Relaxed structures: Li(110) on Hf-ended SrHfO3(101) (orthorhombic perovskite structure)

The metal film is strained to fit the substrate, and the learned potential PET-MAD placed it. DFT then relaxed the substrate's upper half and the film's two nearest planes, with the rest of the film rigid.

The strained film alone (64 Li atoms), relaxed in r2SCAN+rVV10:
64
Lattice="8.1563 -8.1393 0 8.1563 8.1393 0 0 0 30.7169" pbc="T T F"
Li 8.146 -4.087 17.934
Li 5.79 -2.295 17.936
Li 10.153 -2.023 17.948
Li 12.218 -0.013 17.925
Li 0.437 0.412 17.87
Li 9.875 1.765 17.931
Li 4.512 4.496 17.878
Li 9.292 5.242 17.937
Li 14.696 -1.605 18.01
Li 3.173 -0.871 17.997
Li 7.794 -0.22 17.981
Li 5.228 1.184 17.956
Li 14.247 2.037 17.975
Li 2.473 2.452 17.981
Li 7.27 3.221 18.009
Li 11.892 3.825 17.978
Li 8.416 -5.874 20.225
Li 8.01 -2.162 20.243
Li 12.478 -1.791 20.228
Li 10.032 -0.103 20.242
Li 12.087 1.9 20.244
Li 5.972 -4.187 20.252
Li 10.451 -3.824 20.254
Li 3.439 -2.641 20.298
Li 5.495 -0.612 20.276
Li 14.537 0.241 20.271
Li 2.877 0.851 20.308
Li 7.507 1.443 20.291
Li 4.913 2.888 20.265
Li 9.57 3.484 20.251
Li 6.944 4.929 20.311
Li 8.997 6.943 20.257
Li 6.222 -6.009 22.676
Li 8.261 -3.974 22.676
Li 5.713 -2.448 22.676
Li 10.301 -1.939 22.676
Li 3.164 -0.922 22.676
Li 7.752 -0.413 22.676
Li 12.34 0.096 22.676
Li 0.615 0.604 22.676
Li 5.203 1.113 22.676
Li 9.791 1.622 22.676
Li 2.654 2.639 22.676
Li 7.242 3.148 22.676
Li 11.83 3.657 22.676
Li 4.693 4.674 22.676
Li 9.281 5.183 22.676
Li 6.732 6.709 22.676
Li 8.516 -5.754 25.132
Li 5.968 -4.228 25.132
Li 10.555 -3.72 25.132
Li 3.419 -2.702 25.132
Li 8.007 -2.194 25.132
Li 12.594 -1.685 25.132
Li 5.458 -0.668 25.132
Li 10.046 -0.159 25.132
Li 14.634 0.35 25.132
Li 2.909 0.859 25.132
Li 7.497 1.367 25.132
Li 12.085 1.876 25.132
Li 4.948 2.893 25.132
Li 9.536 3.402 25.132
Li 6.987 4.928 25.132
Li 9.026 6.963 25.132

The substrate's slab alone (24 Hf, 72 O and 24 Sr atoms), relaxed in r2SCAN+rVV10:
120
Lattice="8.1563 -8.1393 0 8.1563 8.1393 0 0 0 30.7169" pbc="T T F"
O 6.045 -4.402 5.519
O 10.437 -3.723 5.5
O 2.281 -0.348 5.5
O 10.438 -0.348 5.5
O 6.045 0.331 5.519
O 14.201 0.331 5.519
O 6.045 3.737 5.519
O 10.437 4.416 5.5
Sr 4.061 -2.036 5.59
Sr 8.526 -2.035 5.574
Sr 12.217 -2.036 5.59
Sr 8.526 6.104 5.574
Sr 7.92 -6.105 5.688
Sr 4.154 2.034 5.717
Sr 7.92 2.034 5.688
Sr 12.31 2.034 5.717
O 9.945 -6.105 7.154
O 9.945 2.034 7.154
O 8.219 -3.698 7.348
O 8.219 -0.373 7.348
O 8.219 4.441 7.348
O 8.219 7.766 7.348
O 5.749 -2.035 7.35
O 13.905 -2.035 7.35
Hf 6.171 -4.058 7.513
Hf 10.256 -4.092 7.498
Hf 2.1 0.021 7.498
Hf 6.171 -0.013 7.513
Hf 10.256 0.021 7.498
Hf 14.327 -0.013 7.513
Hf 10.256 4.048 7.498
Hf 6.171 4.082 7.513
O 4.136 0.376 7.739
O 12.293 0.376 7.739
O 4.136 3.692 7.739
O 12.293 3.692 7.739
O 6.572 -6.105 7.79
O 2.399 -2.035 7.832
O 10.555 -2.036 7.832
O 6.572 2.034 7.79
Sr 4.247 -2.035 9.549
Sr 8.297 -2.035 9.475
Sr 12.403 -2.035 9.549
Sr 8.297 6.104 9.475
O 10.022 -4.372 9.585
O 6.409 -3.755 9.592
O 6.409 -0.316 9.592
O 14.565 -0.316 9.592
O 1.866 0.301 9.585
O 10.022 0.301 9.585
O 10.022 3.768 9.585
O 6.409 4.384 9.592
Sr 8.139 -6.105 9.743
Sr 4.013 2.034 9.701
Sr 8.139 2.034 9.743
Sr 12.169 2.034 9.701
O 5.948 2.036 11.267
O 14.104 2.036 11.267
O 4.131 -3.784 11.392
O 12.287 -3.784 11.392
O 9.923 -2.035 11.365
O 4.131 -0.284 11.391
O 12.287 -0.284 11.391
O 9.923 6.105 11.365
Hf 6.18 -4.064 11.605
Hf 10.239 -4.062 11.611
Hf 2.083 -0.007 11.611
Hf 6.18 -0.004 11.605
Hf 10.239 -0.007 11.611
Hf 14.337 -0.004 11.605
Hf 6.18 4.075 11.605
Hf 10.239 4.077 11.611
O 8.209 -7.83 11.862
O 8.209 -4.377 11.862
O 8.209 0.309 11.862
O 2.427 2.035 11.9
O 10.583 2.035 11.9
O 8.209 3.762 11.862
O 6.386 -2.034 12.009
O 6.386 6.106 12.009
O 5.925 -4.379 13.66
O 10.45 -3.724 13.673
Sr 4.247 -2.034 13.676
Sr 12.404 -2.034 13.676
O 2.293 -0.345 13.673
O 10.449 -0.345 13.673
O 5.926 0.316 13.66
O 14.083 0.316 13.66
O 5.925 3.76 13.66
O 10.45 4.415 13.673
Sr 8.171 -6.103 13.838
Sr 8.259 -2.034 13.752
Sr 8.171 2.036 13.838
Sr 8.259 6.106 13.752
Sr 4.054 2.037 13.876
Sr 12.21 2.037 13.876
O 10.187 -6.103 15.45
O 8.201 -4.026 15.396
O 6.149 -2.033 15.4
O 0.045 -0.04 15.396
O 8.202 -0.04 15.396
O 10.187 2.036 15.45
O 8.201 4.113 15.396
O 6.149 6.107 15.4
Hf 6.145 -4.102 15.588
Hf 10.259 -4.004 15.609
Hf 2.103 -0.063 15.608
Hf 10.259 -0.063 15.608
Hf 6.145 0.037 15.587
Hf 14.302 0.037 15.587
Hf 6.145 4.037 15.588
Hf 10.259 4.135 15.609
O 4.123 0.05 15.781
O 12.279 0.05 15.781
O 4.123 4.023 15.782
O 12.279 4.023 15.782
O 6.285 -6.102 15.916
O 6.285 2.037 15.916
O 10.19 -2.034 16.038
O 10.19 6.106 16.038

The strained film alone (64 Li atoms), relaxed in r2SCAN+rVV10:
64
Lattice="8.1563 -8.1393 0 8.1563 8.1393 0 0 0 30.7169" pbc="T T F"
Li 8.21 -7.07 18.324
Li 5.661 -5.543 18.324
Li 10.249 -5.035 18.324
Li 7.7 -3.509 18.324
Li 12.288 -3 18.324
Li 5.151 -1.983 18.324
Li 9.739 -1.474 18.324
Li 14.327 -0.965 18.324
Li 2.602 -0.456 18.324
Li 7.19 0.052 18.324
Li 11.778 0.561 18.324
Li 4.641 1.578 18.324
Li 9.229 2.087 18.324
Li 6.68 3.613 18.324
Li 11.268 4.122 18.324
Li 8.719 5.648 18.324
Li 7.961 -5.292 20.687
Li 5.412 -3.766 20.687
Li 10 -3.258 20.687
Li 2.864 -2.24 20.687
Li 7.452 -1.732 20.687
Li 12.039 -1.223 20.687
Li 4.903 -0.206 20.687
Li 9.491 0.303 20.687
Li 14.079 0.812 20.687
Li 2.354 1.321 20.687
Li 6.942 1.829 20.687
Li 11.53 2.338 20.687
Li 4.393 3.355 20.687
Li 8.981 3.864 20.687
Li 6.432 5.39 20.687
Li 8.471 7.425 20.687
Li 8.216 -7.075 23.125
Li 5.667 -5.549 23.125
Li 10.255 -5.04 23.125
Li 7.706 -3.514 23.125
Li 12.294 -3.005 23.125
Li 5.157 -1.988 23.125
Li 9.745 -1.479 23.125
Li 14.333 -0.971 23.125
Li 2.608 -0.462 23.125
Li 7.196 0.047 23.125
Li 11.784 0.555 23.125
Li 4.647 1.573 23.125
Li 9.235 2.081 23.125
Li 6.686 3.608 23.125
Li 11.274 4.116 23.125
Li 8.725 5.642 23.125
Li 7.961 -5.295 25.581
Li 5.412 -3.769 25.581
Li 10 -3.26 25.581
Li 2.863 -2.242 25.581
Li 7.451 -1.734 25.581
Li 12.039 -1.225 25.581
Li 4.902 -0.208 25.581
Li 9.49 0.301 25.581
Li 14.078 0.81 25.581
Li 2.353 1.318 25.581
Li 6.941 1.827 25.581
Li 11.529 2.336 25.581
Li 4.392 3.353 25.581
Li 8.98 3.862 25.581
Li 6.432 5.388 25.581
Li 8.471 7.423 25.581
